Relaxed structures: amorphous PTaO5 on GaN

The learned potential PET-MAD made the insulator by melting and quenching. DFT then relaxed each cell, the stacks only partly.

A periodic stack with two interfaces, and hydrogen caps where the channel is cut (Ga120H18N120O89P16Ta16), relaxed in r2SCAN:
379
Lattice="9.5674 5.5237 0 -9.5674 5.5237 0 0 0 52.694" pbc="T T T"
Ga 0.029 0.037 0.044
Ga -1.57 2.767 0.03
Ga 1.578 2.803 0.108
Ga -6.361 5.506 0.068
Ga 3.242 5.476 0.115
Ga 4.74 8.285 0.064
Ga -1.588 8.264 0.207
N -3.213 7.34 0.504
N -3.19 1.851 0.612
N 3.179 1.853 0.616
N 7.982 4.611 0.573
N 3.136 7.334 0.637
N 0.017 1.85 0.712
N -7.974 4.617 0.7
N -4.783 4.602 0.697
N -1.601 4.597 0.662
N 4.882 4.553 0.653
N 1.558 4.656 0.655
N 0.004 7.374 0.67
Ga -3.187 1.842 2.576
Ga 0.003 1.845 2.629
Ga 3.194 1.844 2.578
Ga -7.971 4.605 2.614
Ga -4.781 4.604 2.613
Ga -1.597 4.603 2.588
Ga 1.582 4.616 2.604
Ga 4.81 4.587 2.582
Ga 7.971 4.618 2.59
Ga -3.214 7.354 2.554
Ga 0.014 7.359 2.618
Ga 3.177 7.363 2.597
N 0 0 3.237
N -4.784 2.762 3.237
N -1.595 2.762 3.237
N 1.595 2.762 3.237
N 4.784 2.762 3.237
N -6.378 5.524 3.237
N -3.189 5.524 3.237
N 0 5.524 3.237
N 3.189 5.524 3.237
N 6.378 5.524 3.237
N -1.595 8.286 3.237
N 1.595 8.286 3.237
Ga 0 0 5.194
Ga -4.784 2.762 5.194
Ga -1.595 2.762 5.194
Ga 1.595 2.762 5.194
Ga 4.784 2.762 5.194
Ga -6.378 5.524 5.194
Ga -3.189 5.524 5.194
Ga 0 5.524 5.194
Ga 3.189 5.524 5.194
Ga 6.378 5.524 5.194
Ga -1.595 8.286 5.194
Ga 1.595 8.286 5.194
N -3.189 1.841 5.835
N 0 1.841 5.835
N 3.189 1.841 5.835
N -7.973 4.603 5.835
N -4.784 4.603 5.835
N -1.595 4.603 5.835
N 1.595 4.603 5.835
N 4.784 4.603 5.835
N 7.973 4.603 5.835
N -3.189 7.365 5.835
N 0 7.365 5.835
N 3.189 7.365 5.835
Ga -3.189 1.841 7.791
Ga 0 1.841 7.791
Ga 3.189 1.841 7.791
Ga -7.973 4.603 7.791
Ga -4.784 4.603 7.791
Ga -1.595 4.603 7.791
Ga 1.595 4.603 7.791
Ga 4.784 4.603 7.791
Ga 7.973 4.603 7.791
Ga -3.189 7.365 7.791
Ga 0 7.365 7.791
Ga 3.189 7.365 7.791
N 0 0 8.432
N -4.784 2.762 8.432
N -1.595 2.762 8.432
N 1.595 2.762 8.432
N 4.784 2.762 8.432
N -6.378 5.524 8.432
N -3.189 5.524 8.432
N 0 5.524 8.432
N 3.189 5.524 8.432
N 6.378 5.524 8.432
N -1.595 8.286 8.432
N 1.595 8.286 8.432
Ga 0 0 10.389
Ga -4.784 2.762 10.389
Ga -1.595 2.762 10.389
Ga 1.595 2.762 10.389
Ga 4.784 2.762 10.389
Ga -6.378 5.524 10.389
Ga -3.189 5.524 10.389
Ga 0 5.524 10.389
Ga 3.189 5.524 10.389
Ga 6.378 5.524 10.389
Ga -1.595 8.286 10.389
Ga 1.595 8.286 10.389
N -3.189 1.841 11.029
N 0 1.841 11.029
N 3.189 1.841 11.029
N -7.973 4.603 11.029
N -4.784 4.603 11.029
N -1.595 4.603 11.029
N 1.595 4.603 11.029
N 4.784 4.603 11.029
N 7.973 4.603 11.029
N -3.189 7.365 11.029
N 0 7.365 11.029
N 3.189 7.365 11.029
H -3.189 1.841 12.049
H 0 1.841 12.049
H 3.189 1.841 12.049
H -7.973 4.603 12.049
H -1.595 4.603 12.049
H 4.784 4.603 12.049
H -3.189 7.365 12.049
H 0 7.365 12.049
H 3.189 7.365 12.049
H -3.189 1.841 16.009
H 0 1.841 16.009
H 3.189 1.841 16.009
H -7.973 4.603 16.009
H -1.595 4.603 16.009
H 4.784 4.603 16.009
H -3.189 7.365 16.009
H 0 7.365 16.009
H 3.189 7.365 16.009
N -3.189 1.841 17.029
N 0 1.841 17.029
N 3.189 1.841 17.029
N -7.973 4.603 17.029
N -4.784 4.603 17.029
N -1.595 4.603 17.029
N 1.595 4.603 17.029
N 4.784 4.603 17.029
N 7.973 4.603 17.029
N -3.189 7.365 17.029
N 0 7.365 17.029
N 3.189 7.365 17.029
Ga 0 0 17.669
Ga -4.784 2.762 17.669
Ga -1.595 2.762 17.669
Ga 1.595 2.762 17.669
Ga 4.784 2.762 17.669
Ga -6.378 5.524 17.669
Ga -3.189 5.524 17.669
Ga 0 5.524 17.669
Ga 3.189 5.524 17.669
Ga 6.378 5.524 17.669
Ga -1.595 8.286 17.669
Ga 1.595 8.286 17.669
N 0 0 19.626
N -4.784 2.762 19.626
N -1.595 2.762 19.626
N 1.595 2.762 19.626
N 4.784 2.762 19.626
N -6.378 5.524 19.626
N -3.189 5.524 19.626
N 0 5.524 19.626
N 3.189 5.524 19.626
N 6.378 5.524 19.626
N -1.595 8.286 19.626
N 1.595 8.286 19.626
Ga -3.189 1.841 20.266
Ga 0 1.841 20.266
Ga 3.189 1.841 20.266
Ga -7.973 4.603 20.266
Ga -4.784 4.603 20.266
Ga -1.595 4.603 20.266
Ga 1.595 4.603 20.266
Ga 4.784 4.603 20.266
Ga 7.973 4.603 20.266
Ga -3.189 7.365 20.266
Ga 0 7.365 20.266
Ga 3.189 7.365 20.266
N -3.189 1.841 22.223
N 0 1.841 22.223
N 3.189 1.841 22.223
N -7.973 4.603 22.223
N -4.784 4.603 22.223
N -1.595 4.603 22.223
N 1.595 4.603 22.223
N 4.784 4.603 22.223
N 7.973 4.603 22.223
N -3.189 7.365 22.223
N 0 7.365 22.223
N 3.189 7.365 22.223
Ga 0 0 22.863
Ga -4.784 2.762 22.863
Ga -1.595 2.762 22.863
Ga 1.595 2.762 22.863
Ga 4.784 2.762 22.863
Ga -6.378 5.524 22.863
Ga -3.189 5.524 22.863
Ga 0 5.524 22.863
Ga 3.189 5.524 22.863
Ga 6.378 5.524 22.863
Ga -1.595 8.286 22.863
Ga 1.595 8.286 22.863
N 0 0 24.82
N -4.784 2.762 24.82
N -1.595 2.762 24.82
N 1.595 2.762 24.82
N 4.784 2.762 24.82
N -6.378 5.524 24.82
N -3.189 5.524 24.82
N 0 5.524 24.82
N 3.189 5.524 24.82
N 6.378 5.524 24.82
N -1.595 8.286 24.82
N 1.595 8.286 24.82
Ga 7.976 4.606 25.42
Ga -6.38 7.362 25.428
Ga -3.201 7.366 25.424
Ga -3.19 1.847 25.471
Ga 0.001 1.849 25.473
Ga -7.964 4.605 25.489
Ga -4.785 4.613 25.494
Ga -1.577 4.598 25.507
Ga 1.603 4.601 25.482
Ga 4.778 4.601 25.459
Ga 0.002 7.354 25.494
Ga 3.175 7.365 25.485
N -6.377 7.347 27.314
N -3.221 7.368 27.336
N -1.576 10.135 27.331
N 0.007 1.856 27.42
N 1.646 4.58 27.422
N 4.774 4.6 27.391
N 3.129 7.395 27.441
N 6.352 7.376 27.42
N -7.947 4.619 27.462
N -4.761 4.629 27.488
N -1.539 4.583 27.494
N -0.029 7.337 27.467
Ga -1.639 8.311 27.912
Ga 1.636 2.738 28.018
Ga 4.753 2.754 27.988
Ga -9.557 5.526 27.999
Ga 6.363 5.498 27.974
Ga -3.135 5.562 28.014
Ga 4.752 8.295 28.028
Ga -1.587 2.73 28.126
Ga -6.364 5.583 28.119
Ga 3.198 5.552 28.115
Ga 1.533 8.315 28.126
Ga 0.113 5.469 28.209
O 1.29 6.012 29.672
O -2.094 8.348 29.718
O 4.486 2.639 29.795
O 1.955 2.683 29.821
O 6.779 5.363 29.769
O 9.311 5.594 29.837
O 4.085 5.809 29.771
O -2.748 5.885 29.822
O -1.767 2.096 29.898
O -6.37 6.006 29.92
O 4.479 8.301 29.881
O 1.182 8.573 29.991
O -0.44 4.187 30.07
P 7.97 6.155 30.314
P 3.213 1.975 30.442
P -2.243 7.106 30.569
P 4.269 7.014 30.688
Ta 1.099 7.141 31.115
O -0.872 6.868 31.222
P -0.322 4.057 31.531
O 5.467 6.84 31.616
O 3.017 7.133 31.594
O -3.207 7.343 31.745
O 3.219 2.123 31.915
O 7.944 6.027 31.855
O -1.806 4.328 32.191
O 0.695 5.035 32.227
O 0.147 2.789 32.305
O 5.923 4.087 32.849
Ta 6.413 5.836 33.053
O 0.919 7.596 33.188
O -5.814 4.163 33.631
Ta -3.45 7.778 33.581
P -2.187 4.487 33.741
Ta 0.937 3.711 33.936
O -4.993 6.599 33.904
O -2.591 5.935 33.967
O -3.266 3.462 34.085
O 4.882 6.587 34.055
O -1.718 8.395 34.219
P -5.764 5.423 34.449
O -0.903 4.24 34.527
O 7.495 6.055 34.533
P 1.271 7.096 34.569
O 2.531 3.221 34.734
O 1.382 5.583 34.692
O 0.417 2.121 34.941
O -7.132 5.928 34.876
Ta 4.503 8.151 34.897
O 5.384 3.199 35.138
O 2.571 7.745 35.083
O 0.132 7.53 35.61
P -1.005 8.67 35.586
O -0.285 9.991 35.611
O -4.991 4.853 35.762
Ta -0.897 0.971 36.15
Ta 2.173 1.859 36.207
O -2.09 2.289 36.607
O 4.875 7.632 36.586
O -2.025 8.429 36.682
Ta 5.389 3.132 36.957
O 3.505 2.966 37.084
O 0.687 1.531 37.252
O -6.472 6 37.344
O -4.08 6.699 37.331
P -5.034 5.467 37.386
O 7.877 5.584 37.569
O 5.41 4.84 37.671
Ta 6.235 6.669 37.776
O -4.664 4.385 38.267
O 6.224 7.215 39.39
O -5.914 4.223 43.4
P -6.16 4.807 44.696
O -6.948 6.229 44.796
O -1.428 6.478 44.832
O -5.042 8.082 44.91
O -4.938 5.504 45.518
P -5.695 6.965 45.556
O 2.711 9.37 45.723
O 0.435 7.741 46.05
P -0.951 6.954 46.106
O -1.914 8.114 46.749
O 3.19 6.597 46.75
O -6.162 7.188 47.012
O 5.796 6.74 47.081
Ta 1.978 8.208 47.072
O -0.835 5.925 47.274
P 4.393 6.855 47.675
P -2.445 8.317 48.208
O 3.953 8.304 48.162
O 1.559 9.701 48.21
O -3.892 7.844 48.263
O 7.12 4.309 48.445
O 1.116 7.205 48.475
O -1.048 1.157 48.594
O 0.008 3.96 48.832
O -5.136 5.386 48.776
O 3.062 3.586 48.943
O 4.582 5.979 48.933
Ta -5.649 7.192 48.921
Ta 6.672 6.192 48.961
Ta -0.092 5.95 49.124
O 1.868 1.232 49.226
O -3.138 2.63 49.178
O -1.56 7.559 49.192
Ta 0.092 2.258 49.609
Ta -4.429 3.831 49.753
Ta -7.992 4.806 49.986
O 1.721 5.494 50.004
P 2.541 4.247 50.187
O -5.085 7.568 50.724
O 6.611 5.753 50.769
O 0.224 0.315 50.897
O 1.607 3.164 50.929
O -3.394 4.85 50.905
O -0.63 5.917 50.947
O 1.129 8.763 50.937
O -1.056 2.679 50.982
O -6.415 5.062 50.951
O 4.358 8.21 50.982
O 3.633 4.609 51.193
Ga 4.718 2.738 52.446
Ga -3.186 5.45 52.62
Ga -0.06 5.549 52.646
Ga 6.381 5.554 52.592
Ga 1.566 8.319 52.673

A periodic stack with two interfaces, and hydrogen caps where the channel is cut (Ga120H18N120O89P16Ta16), relaxed in r2SCAN:
379
Lattice="9.5674 5.5237 0 -9.5674 5.5237 0 0 0 47.4554" pbc="T T T"
Ga -1.584 2.75 0.036
Ga -6.394 5.494 0.039
Ga 3.185 5.62 0.007
Ga -1.662 8.321 0.005
Ga 1.628 2.778 0.075
Ga -4.792 8.245 0.083
Ga 1.541 8.287 0.16
N 4.765 4.611 0.542
N 0.033 1.829 0.602
N -1.615 4.6 0.595
N 1.602 4.646 0.599
N -4.763 4.671 0.644
N 7.968 4.661 0.597
N -0.089 7.345 0.638
N 1.549 10.145 0.635
N -6.381 7.356 0.725
N -3.209 7.374 0.702
N 6.363 7.37 0.69
N 3.181 7.383 0.762
Ga 0.004 1.831 2.575
Ga -7.981 4.614 2.593
Ga -4.776 4.614 2.581
Ga -1.605 4.606 2.566
Ga 1.596 4.616 2.579
Ga 4.782 4.608 2.569
Ga 7.976 4.616 2.565
Ga -6.375 7.361 2.63
Ga -3.191 7.359 2.61
Ga -0.021 7.356 2.595
Ga 3.197 7.367 2.643
Ga 6.372 7.366 2.603
N 0 0 3.237
N -4.784 2.762 3.237
N -1.595 2.762 3.237
N 1.595 2.762 3.237
N 4.784 2.762 3.237
N -6.378 5.524 3.237
N -3.189 5.524 3.237
N 0 5.524 3.237
N 3.189 5.524 3.237
N 6.378 5.524 3.237
N -1.595 8.286 3.237
N 1.595 8.286 3.237
Ga 0 0 5.194
Ga -4.784 2.762 5.194
Ga -1.595 2.762 5.194
Ga 1.595 2.762 5.194
Ga 4.784 2.762 5.194
Ga -6.378 5.524 5.194
Ga -3.189 5.524 5.194
Ga 0 5.524 5.194
Ga 3.189 5.524 5.194
Ga 6.378 5.524 5.194
Ga -1.595 8.286 5.194
Ga 1.595 8.286 5.194
N -3.189 1.841 5.835
N 0 1.841 5.835
N 3.189 1.841 5.835
N -7.973 4.603 5.835
N -4.784 4.603 5.835
N -1.595 4.603 5.835
N 1.595 4.603 5.835
N 4.784 4.603 5.835
N 7.973 4.603 5.835
N -3.189 7.365 5.835
N 0 7.365 5.835
N 3.189 7.365 5.835
Ga -3.189 1.841 7.792
Ga 0 1.841 7.792
Ga 3.189 1.841 7.792
Ga -7.973 4.603 7.792
Ga -4.784 4.603 7.792
Ga -1.595 4.603 7.792
Ga 1.595 4.603 7.792
Ga 4.784 4.603 7.792
Ga 7.973 4.603 7.792
Ga -3.189 7.365 7.792
Ga 0 7.365 7.792
Ga 3.189 7.365 7.792
N 0 0 8.432
N -4.784 2.762 8.432
N -1.595 2.762 8.432
N 1.595 2.762 8.432
N 4.784 2.762 8.432
N -6.378 5.524 8.432
N -3.189 5.524 8.432
N 0 5.524 8.432
N 3.189 5.524 8.432
N 6.378 5.524 8.432
N -1.595 8.286 8.432
N 1.595 8.286 8.432
Ga 0 0 10.389
Ga -4.784 2.762 10.389
Ga -1.595 2.762 10.389
Ga 1.595 2.762 10.389
Ga 4.784 2.762 10.389
Ga -6.378 5.524 10.389
Ga -3.189 5.524 10.389
Ga 0 5.524 10.389
Ga 3.189 5.524 10.389
Ga 6.378 5.524 10.389
Ga -1.595 8.286 10.389
Ga 1.595 8.286 10.389
N -3.189 1.841 11.029
N 0 1.841 11.029
N 3.189 1.841 11.029
N -7.973 4.603 11.029
N -4.784 4.603 11.029
N -1.595 4.603 11.029
N 1.595 4.603 11.029
N 4.784 4.603 11.029
N 7.973 4.603 11.029
N -3.189 7.365 11.029
N 0 7.365 11.029
N 3.189 7.365 11.029
H -3.189 1.841 12.049
H 0 1.841 12.049
H 3.189 1.841 12.049
H -7.973 4.603 12.049
H -1.595 4.603 12.049
H 4.784 4.603 12.049
H -3.189 7.365 12.049
H 0 7.365 12.049
H 3.189 7.365 12.049
H -3.189 1.841 16.009
H 0 1.841 16.009
H 3.189 1.841 16.009
H -7.973 4.603 16.009
H -1.595 4.603 16.009
H 4.784 4.603 16.009
H -3.189 7.365 16.009
H 0 7.365 16.009
H 3.189 7.365 16.009
N -3.189 1.841 17.029
N 0 1.841 17.029
N 3.189 1.841 17.029
N -7.973 4.603 17.029
N -4.784 4.603 17.029
N -1.595 4.603 17.029
N 1.595 4.603 17.029
N 4.784 4.603 17.029
N 7.973 4.603 17.029
N -3.189 7.365 17.029
N 0 7.365 17.029
N 3.189 7.365 17.029
Ga 0 0 17.669
Ga -4.784 2.762 17.669
Ga -1.595 2.762 17.669
Ga 1.595 2.762 17.669
Ga 4.784 2.762 17.669
Ga -6.378 5.524 17.669
Ga -3.189 5.524 17.669
Ga 0 5.524 17.669
Ga 3.189 5.524 17.669
Ga 6.378 5.524 17.669
Ga -1.595 8.286 17.669
Ga 1.595 8.286 17.669
N 0 0 19.626
N -4.784 2.762 19.626
N -1.595 2.762 19.626
N 1.595 2.762 19.626
N 4.784 2.762 19.626
N -6.378 5.524 19.626
N -3.189 5.524 19.626
N 0 5.524 19.626
N 3.189 5.524 19.626
N 6.378 5.524 19.626
N -1.595 8.286 19.626
N 1.595 8.286 19.626
Ga -3.189 1.841 20.266
Ga 0 1.841 20.266
Ga 3.189 1.841 20.266
Ga -7.973 4.603 20.266
Ga -4.784 4.603 20.266
Ga -1.595 4.603 20.266
Ga 1.595 4.603 20.266
Ga 4.784 4.603 20.266
Ga 7.973 4.603 20.266
Ga -3.189 7.365 20.266
Ga 0 7.365 20.266
Ga 3.189 7.365 20.266
N -3.189 1.841 22.223
N 0 1.841 22.223
N 3.189 1.841 22.223
N -7.973 4.603 22.223
N -4.784 4.603 22.223
N -1.595 4.603 22.223
N 1.595 4.603 22.223
N 4.784 4.603 22.223
N 7.973 4.603 22.223
N -3.189 7.365 22.223
N 0 7.365 22.223
N 3.189 7.365 22.223
Ga 0 0 22.863
Ga -4.784 2.762 22.863
Ga -1.595 2.762 22.863
Ga 1.595 2.762 22.863
Ga 4.784 2.762 22.863
Ga -6.378 5.524 22.863
Ga -3.189 5.524 22.863
Ga 0 5.524 22.863
Ga 3.189 5.524 22.863
Ga 6.378 5.524 22.863
Ga -1.595 8.286 22.863
Ga 1.595 8.286 22.863
N 0 0 24.82
N -4.784 2.762 24.82
N -1.595 2.762 24.82
N 1.595 2.762 24.82
N 4.784 2.762 24.82
N -6.378 5.524 24.82
N -3.189 5.524 24.82
N 0 5.524 24.82
N 3.189 5.524 24.82
N 6.378 5.524 24.82
N -1.595 8.286 24.82
N 1.595 8.286 24.82
Ga -7.96 4.603 25.439
Ga -4.787 4.596 25.427
Ga -3.191 7.346 25.44
Ga -6.379 7.357 25.434
Ga 3.199 7.373 25.447
Ga -3.174 1.84 25.539
Ga -0.009 1.84 25.477
Ga -1.579 4.594 25.484
Ga 1.593 4.61 25.47
Ga 4.8 4.613 25.465
Ga 7.949 4.603 25.469
Ga -0.009 7.374 25.465
N -4.784 4.566 27.318
N 0.004 1.805 27.442
N -7.927 4.597 27.374
N 1.597 4.615 27.45
N 4.828 4.61 27.41
N 7.906 4.594 27.408
N -6.383 7.345 27.366
N -3.211 7.271 27.368
N -0.031 7.418 27.432
N 3.216 7.376 27.37
N -1.497 4.587 27.451
N -3.119 1.85 27.564
Ga -4.792 8.264 27.926
Ga -0.003 10.974 27.943
Ga 1.619 2.74 27.981
Ga -3.176 5.417 27.996
Ga -6.331 5.508 28.016
Ga 3.229 5.529 27.983
Ga -1.692 8.284 28.036
Ga 1.621 8.294 27.966
Ga -4.753 2.782 28.08
Ga 0.027 5.589 28.081
Ga -1.509 2.791 28.234
Ga 6.378 5.517 28.243
O -3.258 4.52 29.598
O -0.006 10.319 29.633
O 4.717 2.755 29.746
O 1.713 2.606 29.825
O -6.026 5.321 29.812
O 3.372 5.763 29.771
O 1.708 7.977 29.849
O -2.32 8.256 29.786
O 0.04 6.028 29.945
O 4.584 8.249 29.931
O -0.784 2.795 30.092
O 6.356 5.553 30.127
P -3.608 7.956 30.588
P 0.689 7.146 30.75
P 0.547 2.448 30.784
Ta -4.626 4.721 30.907
O -3.648 6.516 31.034
Ta 3.489 7.068 31.067
O -0.262 8.146 31.366
O 0.531 1.087 31.458
Ta 0.065 10.163 31.469
O 1.673 6.631 31.819
O -3.634 8.899 31.795
O 0.912 3.47 31.961
Ta 6.225 5.307 31.997
O 3.672 8.858 32.047
O 4.461 6.069 32.27
O -3.41 4.178 32.443
O 8.104 4.876 32.354
O -2.672 1.588 32.492
O -5.6 5.824 32.475
O 1.364 9.804 32.765
O -0.88 4.596 33.267
Ta -2.314 3.12 33.425
P 0.322 3.647 33.447
Ta -6.478 4.613 33.438
O 3.656 3.028 33.714
O -0.396 2.347 33.828
O 6.127 4.825 33.989
O 1.373 4.109 34.409
O -5.498 3.61 34.77
O -7.344 5.717 34.832
O -3.119 3.053 35.129
Ta 3.189 3.527 35.28
P 6.176 4.637 35.484
P -4.342 3.79 35.822
O 5.115 3.596 35.925
O -1.969 9.69 35.925
O 3.196 5.399 35.983
O -4.047 5.153 36.228
O 5.846 5.981 36.155
P -7.656 6.148 36.266
O 2.367 2.1 36.359
O 0.436 0.434 36.614
O 0.974 8.883 36.646
O -4.83 2.807 36.94
O -6.778 5.305 37.226
Ta 4.135 6.451 37.192
Ta -0.596 9.822 37.347
O 2.635 7.259 38.044
Ta 2.232 9.151 38.1
O 7.798 5.471 38.285
O -1.311 8.278 38.373
O 4.886 5.546 38.617
O -0.559 2.966 38.764
O 0.769 9.824 38.94
O -5.977 3.775 39.594
Ta 6.525 5.8 39.675
O 6.576 3.798 39.842
O 5.548 7.719 39.774
P -1.921 8.233 39.806
O -2.539 6.875 40.129
P -0.782 2.642 40.17
O -1.628 1.341 40.418
P -4.739 3.37 40.401
O -3.93 4.591 40.731
O -0.814 8.63 40.825
O 0.496 2.323 41.007
O -1.53 3.74 40.992
O -0.531 6.203 41.437
O 2.895 3.47 41.547
O 6.106 5.495 41.52
Ta -2.249 5.45 41.611
O 2.059 7.343 41.717
O 4.308 8.399 41.843
Ta 0.054 7.757 42.402
Ta 1.708 2.622 42.458
P 3.337 7.367 42.517
O -3.398 6.344 42.821
O 4.086 6.133 42.926
Ta 6.087 5.447 43.33
O 0.566 9.514 43.252
O 0.636 0.95 43.4
O -1.457 7.817 43.429
O -1.399 4.869 43.465
O -3.057 1.954 43.645
O 0.891 3.923 43.564
O 8.003 5.231 43.567
O 3.167 1.834 43.651
O 5.656 3.708 43.717
O 0.665 6.361 43.715
O 2.948 8.108 43.853
P -0.041 10.77 43.947
P -0.03 5.046 44.105
Ta -3.114 7.51 44.439
P -2.865 2.046 45.152
P -6.412 7.322 45.162
P 2.735 7.714 45.356
O 0.068 10.662 45.477
O -0.08 4.95 45.624
O -3.105 6.024 45.589
O 6.199 6.085 45.561
O 3.261 6.295 45.638
O -5.014 7.897 45.64
O -1.426 2.199 45.666
O 2.067 2.723 45.722
O -6.538 5.897 45.681
O -3.685 3.123 45.816
O 1.275 7.841 45.777
O -2.226 8.541 45.753
O 3.454 8.829 46.086
Ga 9.563 5.522 47.316
Ga -4.787 2.854 47.438
Ga -0.025 5.515 47.406
Ga -3.193 5.566 47.367
Ga 6.364 5.565 47.438
